Relaxed structures from a DFT study of an O vacancy near the interface of monoclinic HfO2(001) on amorphous SiO2

They can include metastable forms and reference structures, such as a clean host or a free molecule. Learned potentials proposed many of the starting structures, and made any amorphous part.

A reaction's end (H2Hf50O177Si39), relaxed in r2SCAN:
268
Lattice="11.4649 0 0 0.1224 11.5557 0 0 0 26.6217" pbc="T T T"
O 0.53 4.085 0.043
O 10.488 1.839 0.092
O 2.879 8.65 0.087
O 7.934 8.848 0.105
O 3.444 11.323 0.083
O 1.171 6.737 0.2
O 6.135 4.168 0.287
O 2.771 2.299 0.504
O 9.647 5.3 0.531
O 0.585 9.315 0.51
O 7.449 0.258 0.611
O 5.454 7.017 0.749
Hf 5.674 11.41 0.673
Hf 3.543 6.786 0.943
Hf 9.99 9.026 0.968
Hf 0.773 2.24 1.213
Hf 7.745 4.503 1.221
Hf 9.117 0.798 1.393
Hf 4.715 3.199 1.377
Hf 2.402 10.105 1.546
Hf 0.129 5.59 1.577
O 3.598 4.905 1.742
Hf 6.817 8 1.669
O 1.184 0.321 1.769
O 8.3 2.7 1.792
O 5.843 9.738 1.879
O 10.627 7.363 1.993
O 5.467 1.455 2.356
O 7.742 6.175 2.446
O 10.125 10.701 2.392
O 0.908 3.779 2.537
O 3.284 8.363 2.563
O 10.808 1.757 2.734
O 8.608 8.682 2.714
O 6.287 4.033 2.806
O 1.67 6.283 2.818
O 3.849 10.977 2.774
O 3.539 2.864 3.228
O 10.328 5.128 3.23
O 8.136 0.573 3.275
O 1.243 9.748 3.271
O 5.886 7.595 3.49
Hf 0.207 0.013 3.649
Hf 7.135 2.307 3.674
Hf 2.613 4.629 3.693
Hf 9.491 6.983 3.7
Hf 4.83 9.363 3.743
Hf 3.968 1.063 4.023
Hf 10.856 3.364 4.148
Hf 1.768 7.943 4.126
Hf 8.661 10.316 4.09
Hf 6.311 5.699 4.157
O 1.93 0.799 4.404
O 6.648 10.051 4.445
O 8.85 3.049 4.493
O 4.313 5.407 4.463
O 11.22 7.575 4.556
O 5.86 1.329 5.028
O 10.544 10.56 5.045
O 1.306 3.646 5.098
O 8.214 5.942 5.097
O 3.643 8.262 5.154
O 11.145 1.48 5.338
O 4.365 10.738 5.344
O 6.592 3.793 5.368
O 2.056 6.088 5.412
O 8.941 8.403 5.36
O 3.589 2.05 5.906
O 1.359 8.979 5.924
O 8.276 11.316 5.921
O 10.492 4.396 5.95
O 5.949 6.6 6.04
Hf 1.587 1.74 6.285
Hf 8.473 4.07 6.33
Hf 10.843 8.639 6.333
Hf 6.272 10.979 6.29
Hf 3.92 6.37 6.369
Hf 9.899 0.429 6.711
Hf 5.312 2.764 6.707
Hf 3.099 9.67 6.744
Hf 0.768 5.066 6.781
Hf 7.691 7.363 6.768
O 2.12 11.452 7.041
O 8.974 2.256 7.131
O 4.356 4.544 7.128
O 6.703 9.139 7.081
O 11.314 6.866 7.218
O 10.882 10.29 7.65
O 6.212 1.067 7.655
O 1.647 3.356 7.712
O 8.564 5.671 7.741
O 3.994 7.966 7.76
O 4.778 10.542 7.927
O 0.093 1.296 7.962
O 7.007 3.644 7.966
O 2.437 5.925 8.037
O 9.348 8.211 8.016
O 8.819 0.098 8.516
O 4.285 2.452 8.545
O 2.014 9.317 8.523
O 11.136 4.704 8.619
O 6.645 7.052 8.655
Hf 7.904 1.893 8.895
Hf 5.657 8.826 8.927
Hf 1.077 11.121 8.899
Hf 3.312 4.221 8.972
Hf 10.234 6.542 9.036
Hf 4.715 0.623 9.293
Hf 0.168 2.887 9.373
Hf 7.063 5.222 9.391
Hf 9.379 9.849 9.359
Hf 2.496 7.559 9.45
O 2.708 0.293 9.651
O 7.388 9.527 9.71
O 5.075 4.925 9.845
O 9.63 2.433 9.889
O 0.528 7.098 9.905
O 6.624 0.849 10.249
O 11.261 10.108 10.219
O 2.024 3.175 10.304
O 8.932 5.444 10.346
O 4.432 7.741 10.387
O 7.291 3.349 10.505
O 5.124 10.243 10.503
O 0.446 0.983 10.583
O 2.825 5.601 10.641
O 9.691 7.919 10.723
O 4.366 1.601 11.095
O 2.1 8.815 11.117
O 8.962 10.944 11.127
O 11.257 3.876 11.254
Hf 2.331 1.219 11.516
Hf 9.216 3.765 11.468
O 6.717 6.126 11.519
Hf 4.72 5.93 11.629
Hf 7.038 10.44 11.596
Hf 0.118 8.22 11.704
Hf 6.232 2.149 11.841
Hf 3.847 9.47 11.897
Hf 10.738 11.471 11.905
Hf 1.575 4.584 12.053
O 2.961 11.132 12.335
Hf 8.412 7.046 12.387
O 7.519 8.762 12.393
O 5.122 3.824 12.547
O 1.468 6.845 12.578
O 10.998 9.782 12.743
O 8.05 2.741 12.831
O 2.596 2.888 12.833
O 7.154 0.548 12.894
O 4.016 7.704 12.983
O 9.316 4.973 13.063
O 5.405 10.443 13.085
O 0.62 0.698 13.206
O 10.492 7.067 13.175
O 3.313 5.384 13.268
Si 4.056 3.062 13.548
Si 8.546 1.308 13.581
O 4.82 1.557 13.623
O 0.446 4.753 13.647
Si 2.732 6.877 13.587
Si 10.565 5.573 13.935
Si 5.058 -0.001 14.249
O 1.598 9.859 14.286
O 8.077 6.924 14.364
Si 0.834 11.325 14.524
O 3.895 3.496 15.052
O 2.323 7.419 15.057
O 3.928 11.021 15.085
O 10.819 11.02 15.141
O 8.212 1.595 15.201
O 6.151 0.159 15.409
O 10.377 5.368 15.532
Si 1.611 8.803 15.533
O 8.961 9.119 15.528
O 1.561 0.445 15.747
Si 8.234 7.67 15.768
O 11.527 8.601 15.929
Si 10.357 9.74 16.024
Si 6.932 1.338 16.182
Si 2.925 11.117 16.328
H 10.569 2.455 16.395
O 6.025 2.697 16.378
O 6.774 7.847 16.412
H 11.288 2.299 16.498
Si 4.642 3.552 16.473
O 2.431 9.598 16.698
O 4.811 5.132 16.77
O 9.058 6.924 16.982
Si 10.261 5.851 17.072
O 3.571 2.947 17.511
O 0.189 6.531 17.538
O 10.229 10.225 17.54
O 3.451 0.298 17.599
O 7.234 0.767 17.675
O 4.587 7.689 17.656
Si 6.094 8.309 17.786
Si 4.229 6.122 17.922
O 6.33 9.894 17.872
O 2.649 5.965 18.122
O 10.003 4.708 18.235
Si 3.105 1.683 18.381
O 1.524 1.705 18.684
Si 7.044 11.088 18.702
Si 1.225 6.352 18.758
Si 10.065 10.565 19.092
O 6.674 7.685 19.183
O 5.006 5.64 19.255
O 10.761 0.359 19.416
O 8.47 10.694 19.39
O 1.337 7.716 19.602
O 3.982 1.749 19.72
Si 10.719 4.38 19.688
O 0.668 5.174 19.716
Si 0.396 1.462 19.828
O 5.951 11.399 19.851
O 11.023 2.826 19.967
O 10.749 9.382 19.971
Si 6.165 6.423 20.054
O 7.41 5.451 20.333
O 1.834 10.119 20.448
Si 0.746 8.906 20.495
Si 4.832 0.787 20.691
O 9.82 4.853 20.954
O 1.191 0.999 21.188
O 5.856 1.7 21.533
O 5.483 6.818 21.483
Si 8.349 5.007 21.571
Si 2.205 11.237 21.578
O 3.812 11.541 21.557
O 5.233 4.188 21.978
O 0.591 8.454 22.05
O 7.763 3.588 22.161
Si 6.26 2.998 22.379
Si 5.04 5.692 22.559
O 8.306 6.18 22.716
O 1.716 10.611 23.017
O 3.545 5.825 23.093
Si 0.756 9.326 23.4
O 6.066 2.488 23.915
O 5.998 5.815 23.859
O 10.776 9.8 23.933
Si 7.387 6.593 24.005
O 10.128 0.693 24.315
O 7.104 8.158 24.259
O 11.238 2.981 24.405
O 1.696 4.697 24.35
O 8.278 10.403 24.484
O 3.529 1.43 24.58
Si 3.21 5.182 24.551
O 1.34 8.405 24.593
O 10.691 5.495 24.752
Si 9.808 10.755 24.786
Si 4.803 2.436 24.899
O 4.122 3.89 24.931
Si 0.323 4.359 25.055
Si 11.088 1.606 25.193
O 8.127 6.019 25.337
Si 7.268 9.413 25.287
O 1.121 1.061 25.659
O 3.447 6.231 25.699
O 5.937 10.204 25.706
Si 9.679 6.214 25.78
Si 2.754 1.092 25.968
O 10.132 7.726 25.997
Si 1.379 8.221 26.19
O 5.208 1.832 26.369
O 9.973 10.763 26.406

A reaction's end (H2Hf50O177Si39), relaxed in r2SCAN:
268
Lattice="11.4649 0 0 0.1224 11.5557 0 0 0 26.6217" pbc="T T T"
O 0.537 4.085 0.04
O 10.499 1.839 0.089
O 2.893 8.65 0.089
O 7.948 8.839 0.096
O 3.459 11.327 0.075
O 1.187 6.736 0.204
O 6.17 4.169 0.285
O 2.793 2.304 0.502
O 9.657 5.305 0.516
O 0.6 9.321 0.514
O 7.462 0.251 0.625
Hf 5.687 11.407 0.683
O 5.47 7.016 0.753
Hf 3.559 6.788 0.953
Hf 10.007 9.025 0.968
Hf 0.791 2.245 1.205
Hf 7.775 4.5 1.227
Hf 9.137 0.794 1.393
Hf 4.747 3.2 1.373
Hf 2.427 10.112 1.542
Hf 0.151 5.592 1.574
O 3.632 4.903 1.738
Hf 6.842 7.992 1.666
O 1.207 0.325 1.758
O 8.322 2.694 1.788
O 5.878 9.733 1.88
O 10.649 7.364 1.988
O 5.499 1.459 2.356
O 10.153 10.701 2.393
O 0.939 3.784 2.529
O 7.773 6.175 2.451
O 3.317 8.371 2.562
O 10.833 1.764 2.722
O 8.634 8.683 2.711
O 6.317 4.036 2.808
O 1.708 6.29 2.803
O 3.891 10.986 2.756
O 3.578 2.87 3.224
O 10.362 5.138 3.229
O 8.174 0.577 3.289
O 1.28 9.758 3.269
O 5.919 7.596 3.491
Hf 0.239 0.022 3.639
Hf 7.173 2.314 3.677
Hf 2.652 4.635 3.683
Hf 9.523 6.989 3.701
Hf 4.867 9.367 3.737
Hf 4.01 1.069 4.017
Hf 10.889 3.369 4.139
Hf 1.806 7.949 4.12
Hf 8.696 10.313 4.089
Hf 6.35 5.702 4.162
O 1.969 0.813 4.384
O 6.683 10.051 4.443
O 8.882 3.084 4.468
O 4.352 5.412 4.461
O 11.259 7.587 4.543
O 5.905 1.329 5.031
O 10.583 10.569 5.035
O 1.345 3.658 5.083
O 8.254 5.946 5.103
O 3.687 8.267 5.152
O 11.179 1.487 5.312
O 4.403 10.745 5.334
O 6.63 3.8 5.375
O 2.1 6.106 5.397
O 8.98 8.404 5.359
O 3.634 2.062 5.897
O 1.403 8.989 5.915
O 8.317 11.279 5.937
O 10.534 4.385 5.957
O 5.993 6.606 6.045
Hf 1.626 1.763 6.258
Hf 8.512 4.076 6.331
Hf 10.884 8.653 6.326
Hf 6.314 10.975 6.288
Hf 3.964 6.381 6.366
Hf 9.94 0.437 6.693
Hf 5.356 2.766 6.709
Hf 3.147 9.674 6.734
Hf 0.811 5.097 6.765
Hf 7.736 7.362 6.777
O 8.944 2.221 7.048
O 2.174 11.467 7.012
O 4.409 4.553 7.122
O 6.743 9.135 7.088
O 11.351 6.89 7.203
O 10.928 10.299 7.637
O 6.258 1.062 7.657
O 1.703 3.379 7.687
O 8.617 5.674 7.75
O 4.047 7.98 7.76
O 0.142 1.325 7.908
O 4.827 10.545 7.925
O 7.053 3.653 7.993
O 2.491 5.947 8.024
O 9.384 8.227 8.021
O 8.899 0.124 8.537
O 4.341 2.457 8.545
O 2.06 9.337 8.51
O 11.237 4.771 8.595
O 6.703 7.053 8.679
Hf 1.142 11.156 8.845
Hf 7.956 1.908 8.882
Hf 5.703 8.827 8.934
Hf 3.38 4.241 8.961
Hf 10.276 6.55 9.051
Hf 4.787 0.622 9.284
Hf 0.234 2.944 9.317
Hf 7.149 5.229 9.431
Hf 2.528 7.579 9.448
Hf 9.416 9.852 9.352
O 2.782 0.295 9.626
O 9.676 2.638 9.658
O 7.43 9.566 9.715
O 5.137 4.907 9.868
O 0.567 7.139 9.907
O 11.309 10.173 10.188
O 6.677 0.863 10.274
O 2.105 3.201 10.278
O 9.004 5.458 10.376
O 4.472 7.756 10.393
O 0.533 1.031 10.494
O 5.171 10.253 10.514
O 7.378 3.328 10.573
O 2.874 5.635 10.624
O 9.738 7.965 10.719
O 4.419 1.617 11.092
O 2.136 8.845 11.112
O 11.335 3.942 11.189
O 8.996 10.979 11.159
Hf 2.393 1.249 11.467
Hf 9.312 3.631 11.522
O 6.753 6.126 11.507
Hf 4.755 5.953 11.621
Hf 7.087 10.444 11.616
Hf 0.152 8.257 11.727
Hf 6.246 2.178 11.846
Hf 10.818 11.524 11.757
Hf 3.871 9.495 11.899
H 9.97 1.837 11.976
Hf 1.612 4.609 12.019
Hf 8.462 7.014 12.347
O 2.985 11.165 12.33
O 7.559 8.748 12.361
O 5.137 3.825 12.575
O 1.505 6.866 12.577
O 11.021 9.832 12.71
O 2.611 2.896 12.802
O 7.18 0.583 12.983
O 7.991 2.831 13.009
O 9.388 4.957 13.034
O 4.039 7.739 12.996
O 5.447 10.472 13.094
O 0.581 0.67 13.187
O 10.521 7.078 13.181
O 3.36 5.404 13.258
O 4.821 1.567 13.648
Si 4.048 3.07 13.557
O 0.503 4.76 13.635
Si 2.766 6.889 13.589
H 9.553 0.825 13.823
Si 8.253 1.48 13.881
Si 10.618 5.574 13.917
Si 5.031 0.004 14.264
O 8.044 6.883 14.316
O 1.58 9.797 14.263
Si 0.787 11.254 14.473
O 3.886 10.984 15.04
O 3.796 3.468 15.06
O 2.342 7.393 15.071
O 10.801 10.947 15.164
O 6.073 0.17 15.482
O 7.973 1.78 15.453
O 10.421 5.37 15.516
Si 1.607 8.77 15.534
O 8.959 9.035 15.53
O 1.511 0.411 15.685
Si 8.176 7.611 15.73
O 11.531 8.553 15.951
Si 10.342 9.669 16.045
Si 2.879 11.112 16.28
Si 6.702 1.353 16.382
O 6.714 7.86 16.36
Si 4.411 3.557 16.536
O 5.754 2.651 16.599
O 2.41 9.597 16.689
O 4.654 5.13 16.779
O 8.934 6.804 16.947
Si 10.197 5.806 17.056
O 3.419 0.34 17.516
O 3.28 3.002 17.54
O 11.51 6.569 17.614
O 4.517 7.691 17.623
O 10.166 10.155 17.562
Si 6.03 8.286 17.744
O 7.07 0.756 17.833
Si 4.118 6.145 17.925
O 6.229 9.873 17.879
O 2.538 6.01 18.101
O 9.971 4.615 18.177
Si 2.982 1.654 18.369
O 1.417 1.54 18.712
Si 1.126 6.348 18.784
Si 6.929 11.012 18.788
O 6.622 7.647 19.128
Si 9.971 10.488 19.116
O 4.894 5.661 19.259
O 8.372 10.593 19.411
O 10.621 0.303 19.464
Si 10.662 4.327 19.649
O 3.929 1.705 19.662
O 0.614 5.116 19.697
O 1.274 7.681 19.664
Si 0.279 1.387 19.856
O 10.946 2.776 19.951
Si 6.098 6.41 20.028
O 10.668 9.321 20.002
O 5.844 11.284 19.953
O 7.333 5.42 20.291
Si 0.672 8.88 20.535
O 1.744 10.108 20.477
Si 4.741 0.771 20.697
O 9.756 4.838 20.89
O 1.059 0.97 21.236
O 5.773 1.716 21.49
Si 8.292 4.993 21.521
O 5.46 6.828 21.469
O 3.581 0.022 21.579
Si 2.111 11.23 21.607
O 5.202 4.203 21.983
O 7.723 3.57 22.114
O 0.534 8.431 22.087
Si 6.218 2.994 22.35
Si 5.027 5.712 22.561
O 8.274 6.172 22.66
O 1.662 10.596 23.05
O 3.538 5.846 23.108
Si 0.718 9.304 23.432
O 6.06 2.467 23.883
O 5.996 5.841 23.852
Si 7.397 6.603 23.974
O 10.741 9.77 23.968
O 7.13 8.171 24.238
O 10.147 0.685 24.312
O 11.233 2.984 24.402
O 1.72 4.665 24.356
O 8.264 10.435 24.5
O 3.537 1.437 24.577
Si 3.224 5.178 24.561
O 1.336 8.388 24.605
O 10.723 5.508 24.743
Si 9.798 10.764 24.801
Si 4.816 2.433 24.893
O 4.155 3.896 24.929
Si 0.336 4.356 25.051
Si 11.098 1.608 25.191
O 8.158 6.026 25.29
Si 7.271 9.414 25.287
O 1.135 1.075 25.658
O 3.455 6.224 25.712
O 5.937 10.191 25.718
Si 9.698 6.22 25.765
Si 2.769 1.098 25.967
O 10.152 7.728 25.999
Si 1.391 8.22 26.202
O 5.231 1.831 26.361
O 9.975 10.773 26.418

A reaction's end (H2Hf50O177Si39), relaxed in r2SCAN:
268
Lattice="11.4649 0 0 0.1224 11.5557 0 0 0 26.6217" pbc="T T T"
O 0.531 4.085 0.048
O 10.489 1.839 0.097
O 2.879 8.649 0.092
O 7.934 8.846 0.108
O 3.445 11.323 0.087
O 1.172 6.737 0.205
O 6.137 4.167 0.292
O 2.773 2.298 0.509
O 9.647 5.3 0.534
O 0.585 9.315 0.515
O 7.45 0.257 0.616
Hf 5.675 11.409 0.677
O 5.454 7.016 0.754
Hf 3.543 6.785 0.948
Hf 9.99 9.025 0.973
Hf 0.774 2.239 1.218
Hf 7.747 4.502 1.226
Hf 9.118 0.797 1.397
Hf 4.717 3.198 1.381
Hf 0.13 5.589 1.581
Hf 2.402 10.105 1.55
O 3.6 4.904 1.746
Hf 6.817 8 1.673
O 1.185 0.32 1.774
O 8.301 2.699 1.797
O 5.844 9.737 1.883
O 10.628 7.362 1.997
O 5.468 1.454 2.36
O 10.126 10.7 2.397
O 0.909 3.778 2.542
O 7.743 6.175 2.451
O 3.285 8.362 2.567
O 10.809 1.756 2.738
O 8.609 8.681 2.718
O 6.288 4.032 2.811
O 1.671 6.282 2.822
O 3.85 10.976 2.778
O 3.54 2.863 3.232
O 10.328 5.127 3.233
O 8.137 0.572 3.28
O 1.244 9.747 3.276
O 5.887 7.594 3.494
Hf 0.208 0.012 3.654
Hf 7.136 2.306 3.678
Hf 2.614 4.628 3.697
Hf 9.491 6.982 3.704
Hf 4.831 9.362 3.747
Hf 3.969 1.063 4.027
Hf 1.769 7.942 4.13
Hf 8.662 10.315 4.094
Hf 10.857 3.363 4.152
Hf 6.312 5.699 4.162
O 1.931 0.798 4.408
O 6.649 10.051 4.45
O 8.85 3.048 4.498
O 4.314 5.406 4.467
O 11.221 7.575 4.56
O 5.861 1.328 5.033
O 10.545 10.559 5.049
O 1.307 3.645 5.103
O 8.214 5.941 5.102
O 3.643 8.261 5.159
O 11.145 1.479 5.343
O 4.366 10.738 5.348
O 6.593 3.792 5.373
O 2.056 6.087 5.416
O 8.942 8.402 5.364
O 3.59 2.049 5.91
O 1.359 8.979 5.928
O 8.277 11.315 5.926
O 10.493 4.396 5.955
O 5.95 6.599 6.044
Hf 1.588 1.739 6.29
Hf 8.474 4.069 6.334
Hf 10.844 8.639 6.337
Hf 6.273 10.978 6.294
Hf 3.921 6.369 6.373
Hf 9.9 0.428 6.716
Hf 5.313 2.763 6.711
Hf 3.1 9.669 6.748
Hf 0.769 5.065 6.786
Hf 7.692 7.362 6.773
O 2.121 11.451 7.045
O 8.976 2.256 7.136
O 4.357 4.543 7.133
O 6.703 9.138 7.085
O 11.315 6.865 7.222
O 6.213 1.066 7.659
O 1.648 3.356 7.717
O 8.565 5.67 7.746
O 10.882 10.29 7.655
O 3.995 7.965 7.764
O 4.779 10.542 7.932
O 0.094 1.295 7.966
O 7.008 3.643 7.971
O 2.438 5.924 8.041
O 9.348 8.211 8.019
O 8.82 0.097 8.521
O 4.286 2.451 8.549
O 2.015 9.316 8.527
O 11.137 4.703 8.624
O 6.646 7.051 8.66
Hf 7.905 1.892 8.9
Hf 5.658 8.826 8.931
Hf 1.078 11.12 8.904
Hf 3.313 4.22 8.976
Hf 10.235 6.542 9.039
Hf 4.716 0.623 9.298
Hf 0.168 2.886 9.377
Hf 7.064 5.222 9.396
Hf 9.38 9.847 9.363
Hf 2.497 7.558 9.454
O 2.708 0.292 9.656
O 7.389 9.527 9.713
O 5.076 4.924 9.849
O 9.631 2.432 9.894
O 0.529 7.097 9.908
O 11.262 10.107 10.224
O 6.625 0.849 10.254
O 2.025 3.175 10.309
O 8.933 5.444 10.352
O 4.433 7.74 10.391
O 7.292 3.348 10.51
O 5.125 10.242 10.507
O 0.447 0.982 10.588
O 2.826 5.6 10.645
O 9.692 7.92 10.724
O 4.367 1.6 11.1
O 2.102 8.815 11.12
O 8.963 10.944 11.131
O 11.258 3.876 11.258
Hf 2.332 1.218 11.52
Hf 9.217 3.764 11.473
O 6.718 6.125 11.523
Hf 4.721 5.929 11.633
Hf 7.04 10.439 11.599
Hf 0.118 8.222 11.706
Hf 6.233 2.148 11.846
Hf 3.848 9.469 11.901
Hf 10.739 11.47 11.911
Hf 1.576 4.583 12.055
O 2.962 11.13 12.341
Hf 8.412 7.045 12.39
O 7.521 8.761 12.396
O 5.122 3.822 12.552
O 1.468 6.845 12.581
O 10.996 9.781 12.748
O 8.051 2.74 12.837
O 2.596 2.887 12.838
O 7.154 0.547 12.898
O 4.016 7.703 12.987
O 9.318 4.972 13.069
O 5.407 10.441 13.089
O 0.621 0.696 13.211
O 10.492 7.068 13.173
O 3.313 5.383 13.271
Si 8.547 1.307 13.586
O 4.819 1.554 13.628
Si 4.057 3.06 13.553
Si 2.732 6.877 13.59
O 0.448 4.752 13.651
Si 10.568 5.576 13.936
O 1.597 9.857 14.29
Si 5.181 11.552 14.253
O 8.076 6.922 14.366
Si 0.835 11.324 14.53
O 3.894 3.494 15.056
O 2.322 7.417 15.06
O 3.93 11.014 15.089
O 10.819 11.019 15.148
O 8.213 1.591 15.208
O 6.15 0.157 15.414
O 10.385 5.385 15.534
Si 1.61 8.801 15.536
O 8.962 9.114 15.531
O 1.565 0.442 15.751
H 11.333 2.685 15.844
Si 8.231 7.667 15.771
O 11.527 8.599 15.933
H 10.686 2.373 16.034
Si 10.357 9.736 16.028
Si 6.932 1.335 16.188
Si 2.927 11.112 16.332
O 6.025 2.695 16.383
O 6.77 7.849 16.412
Si 4.641 3.55 16.477
O 2.432 9.595 16.703
O 4.809 5.13 16.775
O 9.049 6.919 16.988
Si 10.259 5.854 17.076
O 3.57 2.945 17.515
O 10.224 10.22 17.544
O 3.453 0.295 17.603
O 0.181 6.54 17.552
O 7.234 0.765 17.681
O 4.584 7.688 17.658
Si 6.091 8.307 17.787
Si 4.225 6.121 17.924
O 6.328 9.892 17.877
O 2.644 5.965 18.121
O 10.008 4.698 18.23
Si 3.103 1.68 18.384
O 1.522 1.701 18.686
Si 7.043 11.085 18.707
Si 1.223 6.352 18.765
Si 10.064 10.56 19.096
O 6.672 7.681 19.183
O 4.999 5.64 19.26
O 10.76 0.356 19.417
O 8.469 10.691 19.396
O 1.341 7.712 19.614
O 3.979 1.746 19.723
Si 10.719 4.375 19.687
O 0.668 5.17 19.719
Si 0.395 1.458 19.829
O 5.95 11.397 19.856
O 11.021 2.821 19.968
O 10.75 9.378 19.974
Si 6.162 6.421 20.056
O 7.406 5.447 20.333
Si 0.746 8.904 20.502
O 1.834 10.117 20.454
Si 4.83 0.786 20.695
O 9.817 4.851 20.95
O 1.189 0.997 21.191
O 5.854 1.7 21.535
O 5.483 6.818 21.486
Si 8.347 5.006 21.57
Si 2.205 11.236 21.583
O 3.811 11.541 21.562
O 5.232 4.187 21.983
O 0.59 8.454 22.056
O 7.763 3.587 22.162
Si 6.259 2.997 22.382
Si 5.04 5.692 22.563
O 8.306 6.18 22.714
O 1.715 10.612 23.022
O 3.545 5.825 23.098
Si 0.756 9.326 23.406
O 6.066 2.487 23.918
O 6 5.816 23.862
O 10.776 9.8 23.94
Si 7.389 6.593 24.005
O 10.128 0.693 24.32
O 7.107 8.158 24.261
O 11.237 2.981 24.41
O 1.698 4.692 24.355
O 8.278 10.404 24.49
O 3.53 1.43 24.584
Si 3.212 5.18 24.556
O 1.341 8.405 24.598
O 10.695 5.496 24.756
Si 9.808 10.756 24.792
Si 4.804 2.435 24.903
O 4.126 3.89 24.936
Si 0.325 4.358 25.06
Si 11.089 1.606 25.198
O 8.131 6.019 25.336
Si 7.269 9.412 25.291
O 1.122 1.061 25.663
O 3.447 6.23 25.704
O 5.937 10.202 25.711
Si 9.681 6.214 25.783
Si 2.755 1.092 25.972
O 10.134 7.726 26.002
Si 1.379 8.221 26.195
O 5.21 1.831 26.373
O 9.974 10.763 26.412
